Relaxed structures: Pm-3m VIr3(110) on P6222 NbSi2(10-10)

3 cells of VIr3(110) on 2 of NbSi2(10-10), with [1-11] along [0001]; the film is strained by +2.8% and −0.1% in the plane and −0.4% along its normal. The learned potential PET-MAD placed the film on the substrate, for up to three pairs of terminations. DFT then relaxed up to 6 Å on each side of the interface, with the rest of the substrate held and the rest of the film rigid, and the same atoms of each slab alone.

The interface (45 Ir, 18 Nb, 36 Si and 15 V atoms), relaxed in r2SCAN+rVV10:
114
Lattice="0 6.5756 0 -9.5691 0 0 0 0 38.4" pbc="T T F"
Si -7.172 2.194 6.967
Si -2.387 2.194 6.967
Nb -8.309 4.39 7.644
Nb -3.525 4.39 7.644
Nb -6.044 6.571 7.642
Nb -1.26 6.571 7.642
Si -9.568 2.194 8.313
Si -4.783 2.194 8.313
Si -8.438 0.041 8.886
Si -3.653 0.041 8.886
Si -5.92 4.344 8.889
Si -1.136 4.344 8.889
Nb -7.179 2.193 9.696
Nb -2.395 2.193 9.696
Si -8.43 4.407 10.277
Si -3.645 4.407 10.277
Si -5.922 6.554 10.277
Si -1.138 6.554 10.277
Si -4.787 2.191 10.929
Si -0.003 2.191 10.929
Nb -8.374 0 11.719
Nb -3.589 0 11.719
Nb -5.98 4.386 11.719
Nb -1.195 4.386 11.719
Si -7.177 2.192 12.456
Si -2.392 2.192 12.456
Si -6.037 0 13.114
Si -1.253 0 13.114
Si -8.316 4.384 13.114
Si -3.532 4.384 13.114
Nb -4.785 2.193 13.776
Nb 0 2.191 13.776
Si -6.038 4.387 14.431
Si -1.247 4.39 14.434
Si -8.316 6.573 14.431
Si -3.537 6.57 14.435
Si -7.177 2.192 15.079
Si -2.392 2.192 15.085
Nb -5.968 0.033 15.855
Nb -1.178 0.037 15.855
Nb -3.607 4.348 15.855
Nb -8.386 4.352 15.854
Si -9.559 2.193 16.793
Si -4.795 2.191 16.794
Si -8.362 0.007 17.159
Si -5.992 4.377 17.159
Si -1.208 4.387 17.164
Si -3.576 6.572 17.165
Nb -2.392 2.192 17.903
Nb -7.177 2.192 18.004
Si -5.734 0.041 18.568
Si -0.976 0.087 18.605
Si -8.621 4.342 18.567
Si -3.808 4.296 18.606
Ir -9.556 2.209 19.604
Ir -4.798 2.174 19.604
Ir -6.253 4.425 19.575
Ir -1.477 4.419 19.579
Ir -8.101 6.534 19.574
Ir -3.307 6.54 19.579
Ir -7.177 2.192 20.94
V -2.392 2.191 20.965
V -5.609 0.034 21.117
Ir -0.836 0.033 21.068
V -8.742 4.348 21.117
Ir -3.949 4.351 21.068
Ir -7.98 0.004 22.297
Ir -9.55 2.206 22.302
Ir -4.803 2.177 22.302
Ir -6.373 4.379 22.298
Ir -1.577 4.387 22.311
Ir -3.208 6.572 22.311
V -7.176 2.191 23.643
Ir -2.392 2.192 23.654
Ir -8.763 4.388 23.66
V -3.974 4.383 23.662
Ir -5.591 6.571 23.66
V -0.807 6.574 23.662
Ir -7.974 0 24.98
Ir -3.19 0 24.982
Ir -4.784 2.192 24.98
Ir -0.001 2.192 24.982
Ir -6.38 4.383 24.982
Ir -1.594 4.384 24.98
Ir -7.175 2.191 26.319
V -2.391 2.19 26.319
V -8.771 4.382 26.319
Ir -3.985 4.383 26.319
V -5.581 6.574 26.319
Ir -0.795 6.575 26.319
Ir -7.978 0.003 27.665
Ir -9.567 2.19 27.664
Ir -4.788 2.194 27.665
Ir -6.377 4.382 27.664
Ir -1.599 4.386 27.665
Ir -3.187 6.574 27.664
Ir -5.581 0 28.976
V -7.175 2.189 28.975
Ir -2.391 2.192 28.976
Ir -8.77 4.384 28.976
V -3.986 4.381 28.975
V -0.796 6.573 28.975
Ir -3.196 0.009 30.411
Ir -4.78 2.181 30.407
Ir -0.006 2.201 30.411
Ir -6.386 4.393 30.411
Ir -1.591 4.373 30.407
Ir -7.97 6.565 30.407
V -5.585 0 31.421
V -2.396 2.192 31.421
V -8.775 4.384 31.421
Ir -7.174 2.191 31.493
Ir -3.985 4.383 31.493
Ir -0.795 6.574 31.493

The strained slab of Pm-3m VIr3(110) alone (45 Ir and 15 V atoms), relaxed in r2SCAN+rVV10:
60
Lattice="0 6.5756 0 -9.5691 0 0 0 0 25.6" pbc="T T F"
Ir -3.211 0.059 6.936
Ir -4.755 2.129 6.936
Ir -0.021 2.251 6.936
Ir -1.565 4.321 6.936
Ir -6.401 4.443 6.936
Ir -7.945 6.513 6.936
V -2.387 2.189 8.078
V -8.766 4.381 8.078
V -5.577 6.573 8.078
Ir -7.172 2.19 8.177
Ir -3.983 4.382 8.177
Ir -0.793 6.574 8.177
Ir -7.974 0.007 9.517
Ir -9.561 2.181 9.517
Ir -4.785 2.199 9.517
Ir -6.371 4.373 9.517
Ir -1.595 4.391 9.517
Ir -3.181 6.565 9.517
V -7.171 2.189 10.799
V -3.981 4.381 10.799
V -0.792 6.573 10.799
Ir -2.389 2.191 10.861
Ir -8.768 4.383 10.861
Ir -5.579 6.575 10.861
Ir -7.971 0 12.159
Ir -9.566 2.191 12.16
Ir -4.781 2.192 12.159
Ir -6.377 4.383 12.16
Ir -1.591 4.383 12.159
Ir -3.187 6.574 12.16
Ir -7.171 2.19 13.497
V -2.388 2.19 13.497
V -8.768 4.382 13.497
Ir -3.982 4.382 13.497
V -5.578 6.574 13.497
Ir -0.792 6.574 13.497
Ir -7.975 0.002 14.843
Ir -9.563 2.19 14.842
Ir -4.785 2.194 14.843
Ir -6.374 4.381 14.842
Ir -1.595 4.386 14.843
Ir -3.184 6.573 14.842
Ir -5.577 -0.001 16.154
V -7.172 2.188 16.153
Ir -2.388 2.191 16.154
Ir -8.767 4.383 16.154
V -3.982 4.38 16.153
V -0.793 6.572 16.153
Ir -3.193 0.009 17.589
Ir -4.777 2.18 17.585
Ir -0.003 2.201 17.589
Ir -6.383 4.392 17.589
Ir -1.587 4.372 17.585
Ir -7.967 6.564 17.585
V -5.582 0 18.599
V -2.392 2.192 18.599
V -8.772 4.383 18.599
Ir -7.171 2.19 18.672
Ir -3.982 4.382 18.672
Ir -0.792 6.574 18.672

The interface (45 Ir, 18 Nb, 36 Si and 15 V atoms), relaxed in r2SCAN+rVV10:
114
Lattice="0 6.5756 0 -9.5691 0 0 0 0 38.4" pbc="T T F"
Si -8.531 0.24 7.095
Si -3.747 0.24 7.095
Si -5.822 4.141 7.099
Si -1.038 4.141 7.099
Si -7.174 2.189 7.5
Si -2.389 2.189 7.5
Nb -8.328 4.4 8.216
Nb -3.543 4.4 8.216
Nb -6.021 6.554 8.217
Nb -1.236 6.554 8.217
Si -9.565 2.189 8.818
Si -4.781 2.189 8.818
Si -5.913 4.407 9.656
Si -1.128 4.407 9.656
Si -8.44 6.552 9.651
Si -3.656 6.552 9.651
Nb -7.176 2.191 10.275
Nb -2.391 2.191 10.275
Si -5.927 0.017 10.921
Si -1.143 0.017 10.921
Si -8.426 4.366 10.919
Si -3.642 4.366 10.919
Si -4.784 2.192 11.539
Si 0.001 2.192 11.539
Nb -8.373 0 12.321
Nb -3.588 0 12.321
Nb -5.981 4.384 12.321
Nb -1.196 4.384 12.321
Si -2.387 2.193 13.04
Si -7.171 2.186 13.063
Si -1.253 0.001 13.73
Si -3.516 4.397 13.742
Si -8.306 4.388 13.777
Si -6.026 6.562 13.763
Nb -9.554 2.182 14.37
Nb -4.782 2.204 14.358
Si -3.536 0.016 15.052
Si -6.03 4.383 15.1
Si -1.197 4.4 15.066
Si -8.307 6.543 15.089
Si -2.385 2.232 15.591
Si -7.15 2.19 15.697
Nb -1.202 0.018 16.436
Nb -3.525 4.439 16.454
Nb -5.996 6.535 16.517
Nb -8.354 4.385 16.563
Si -9.414 2.018 17.063
Si -4.79 2.21 17.099
Si -3.651 0.114 18.002
Nb -2.409 2.404 18.213
Si -1.144 4.771 18.248
Si -8.611 6.528 18.178
Si -5.497 4.502 18.265
Nb -7.108 2.143 18.37
Ir -9.546 2.913 19.293
Ir -5.703 0.178 19.404
Ir -1.314 0.376 19.427
Ir -7.552 4.731 19.418
Ir -3.205 4.845 19.452
Ir -4.625 2.582 19.603
Ir -8.434 0.529 20.637
V -3.659 0.49 20.924
Ir -2.129 2.62 20.882
V -0.51 4.853 20.914
V -6.932 2.645 20.996
Ir -5.386 4.711 21.046
Ir -1.239 0.446 22.129
Ir -9.299 2.657 22.114
Ir -7.779 4.898 22.122
Ir -6.096 0.439 22.162
Ir -4.468 2.603 22.229
Ir -2.888 4.828 22.175
Ir -3.683 0.432 23.508
V -8.471 0.473 23.479
Ir -6.908 2.65 23.544
V -2.111 2.648 23.535
Ir -0.518 4.834 23.505
V -5.271 4.851 23.542
Ir -6.089 0.456 24.84
Ir -1.305 0.457 24.838
Ir -9.278 2.648 24.84
Ir -4.495 2.649 24.838
Ir -7.685 4.84 24.838
Ir -2.899 4.84 24.84
Ir -8.484 0.456 26.177
V -3.698 0.455 26.177
V -6.888 2.647 26.177
Ir -2.104 2.647 26.177
Ir -5.294 4.839 26.177
V -0.508 4.839 26.177
Ir -6.092 0.455 27.521
Ir -1.301 0.459 27.523
Ir -9.281 2.647 27.521
Ir -4.491 2.651 27.523
Ir -7.681 4.843 27.523
Ir -2.902 4.839 27.521
V -8.483 0.453 28.832
Ir -3.699 0.457 28.834
Ir -6.888 2.648 28.834
V -2.104 2.645 28.832
V -5.293 4.837 28.832
Ir -0.509 4.84 28.834
Ir -1.309 0.446 30.264
Ir -6.083 0.466 30.268
Ir -4.499 2.638 30.264
Ir -9.273 2.658 30.268
Ir -7.688 4.829 30.264
Ir -2.893 4.85 30.268
V -3.694 0.457 31.278
V -6.883 2.649 31.278
V -0.504 4.84 31.278
Ir -8.484 0.455 31.351
Ir -2.105 2.647 31.351
Ir -5.294 4.839 31.351

The interface (45 Ir, 18 Nb, 36 Si and 15 V atoms), relaxed in r2SCAN+rVV10:
114
Lattice="0 6.5756 0 -9.5691 0 0 0 0 38.4" pbc="T T F"
Si -7.172 2.194 6.921
Si -2.387 2.194 6.921
Nb -8.309 4.39 7.597
Nb -3.525 4.39 7.597
Nb -6.044 6.571 7.595
Nb -1.26 6.571 7.595
Si -9.568 2.194 8.267
Si -4.783 2.194 8.267
Si -8.438 0.041 8.839
Si -3.653 0.041 8.839
Si -5.92 4.344 8.842
Si -1.136 4.344 8.842
Nb -7.179 2.193 9.65
Nb -2.395 2.193 9.65
Si -8.43 4.407 10.231
Si -3.645 4.407 10.231
Si -5.922 6.554 10.231
Si -1.138 6.554 10.231
Si -4.787 2.191 10.882
Si -0.003 2.191 10.882
Nb -8.374 0 11.672
Nb -3.589 0 11.672
Nb -5.98 4.386 11.672
Nb -1.195 4.386 11.672
Si -7.177 2.192 12.409
Si -2.392 2.192 12.409
Si -6.037 0 13.067
Si -1.253 0 13.067
Si -8.316 4.384 13.067
Si -3.532 4.384 13.067
Nb -4.785 2.192 13.734
Nb 0 2.192 13.743
Si -3.529 0.002 14.4
Si -6.04 4.382 14.4
Si -1.253 4.386 14.381
Si -8.316 6.574 14.381
Si -7.177 2.204 15.053
Si -2.393 2.18 15.053
Nb -5.95 0.028 15.795
Nb -1.169 0.015 15.802
Nb -8.4 4.37 15.802
Nb -3.619 4.356 15.795
Si -4.785 2.192 16.704
Si 0 2.192 16.734
Si -8.348 0.046 17.108
Si -1.222 4.339 17.108
Si -5.953 4.414 17.189
Si -3.616 6.546 17.189
Nb -2.38 2.115 17.939
Nb -7.189 2.269 17.939
Si -0.919 0.019 18.525
Si -5.76 0.109 18.531
Si -3.809 4.275 18.531
Si -8.65 4.365 18.525
Ir -1.515 4.395 19.518
Ir -8.055 6.565 19.518
Ir -4.785 2.192 19.598
V -3.275 0.035 19.732
V 0 2.192 19.7
V -6.295 4.349 19.732
Ir -7.199 2.205 20.863
Ir -2.371 2.179 20.864
Ir -5.612 0 20.972
Ir -0.814 0.005 20.987
Ir -8.756 4.379 20.988
Ir -3.957 4.384 20.972
V -7.981 0.005 22.312
Ir -3.195 0.01 22.301
V -4.785 2.192 22.265
Ir 0 2.192 22.289
Ir -6.374 4.375 22.301
V -1.589 4.379 22.312
Ir -5.596 0.007 23.629
Ir -7.174 2.18 23.614
Ir -2.396 2.205 23.614
Ir -8.767 4.388 23.634
Ir -3.975 4.378 23.629
Ir -0.803 6.572 23.634
Ir -7.974 0 24.965
V -3.191 0 24.966
Ir -4.784 2.192 24.965
V -0.001 2.192 24.966
V -6.38 4.383 24.966
Ir -1.594 4.384 24.965
Ir -5.584 0.001 26.304
Ir -0.799 0.002 26.302
Ir -7.178 2.193 26.302
Ir -2.394 2.193 26.304
Ir -8.774 4.385 26.304
Ir -3.988 4.385 26.302
Ir 0 2.191 27.622
Ir -6.379 4.383 27.622
Ir -3.19 6.575 27.622
V -4.79 2.189 27.676
V -1.601 4.381 27.676
V -7.98 6.573 27.676
Ir -5.584 0.007 28.956
Ir -7.176 2.182 28.953
Ir -2.394 2.199 28.956
Ir -8.774 4.391 28.956
Ir -3.986 4.374 28.953
Ir -0.796 6.566 28.953
Ir -7.977 0 30.284
Ir -4.788 2.192 30.284
Ir -1.598 4.383 30.284
V -3.198 0.001 30.429
V -0.008 2.193 30.429
V -6.388 4.385 30.429
Ir -0.822 0.053 31.534
Ir -2.379 2.133 31.537
Ir -7.201 2.245 31.534
Ir -8.758 4.325 31.537
Ir -4.011 4.437 31.534
Ir -5.569 6.517 31.537

The strained slab of Pm-3m VIr3(110) alone (45 Ir and 15 V atoms), relaxed in r2SCAN+rVV10:
60
Lattice="0 6.5756 0 -9.5691 0 0 0 0 25.6" pbc="T T F"
Ir -4.785 2.19 6.934
Ir -1.595 4.381 6.934
Ir -7.974 6.573 6.934
V -9.567 2.19 7.008
V -6.377 4.382 7.008
V -3.188 6.574 7.008
Ir -0.804 0.01 8
Ir -7.184 2.202 8
Ir -2.385 2.177 8
Ir -8.765 4.369 8
Ir -3.994 4.394 8
Ir -5.575 6.561 8
Ir -9.568 2.19 9.429
Ir -6.378 4.382 9.429
Ir -3.188 6.574 9.429
V -4.779 2.19 9.457
V -1.589 4.382 9.456
V -7.97 6.574 9.456
Ir -5.588 0.002 10.756
Ir -7.169 2.187 10.756
Ir -2.398 2.194 10.756
Ir -8.778 4.386 10.756
Ir -3.979 4.379 10.756
Ir -0.789 6.571 10.756
V -9.567 2.19 12.103
Ir -4.781 2.19 12.103
V -6.377 4.381 12.103
Ir -1.591 4.382 12.103
Ir -7.971 6.574 12.103
V -3.188 6.573 12.103
Ir -0.796 -0.001 13.44
Ir -7.175 2.191 13.44
Ir -2.392 2.191 13.441
Ir -8.771 4.383 13.441
Ir -3.985 4.383 13.44
Ir -5.581 6.574 13.441
Ir -9.566 2.189 14.76
V -4.787 2.187 14.814
Ir -6.376 4.381 14.76
V -1.598 4.379 14.814
V -7.977 6.571 14.814
Ir -3.187 6.573 14.76
Ir -5.581 0.005 16.093
Ir -7.173 2.18 16.091
Ir -2.392 2.197 16.093
Ir -8.771 4.389 16.093
Ir -3.983 4.372 16.091
Ir -0.793 6.564 16.091
Ir -4.785 2.189 17.421
Ir -1.595 4.381 17.421
Ir -7.974 6.573 17.421
V -0.005 2.191 17.567
V -6.385 4.382 17.567
V -3.195 6.574 17.567
Ir -0.819 0.051 18.671
Ir -2.376 2.131 18.675
Ir -7.198 2.243 18.671
Ir -8.756 4.323 18.675
Ir -4.008 4.435 18.671
Ir -5.566 6.515 18.675
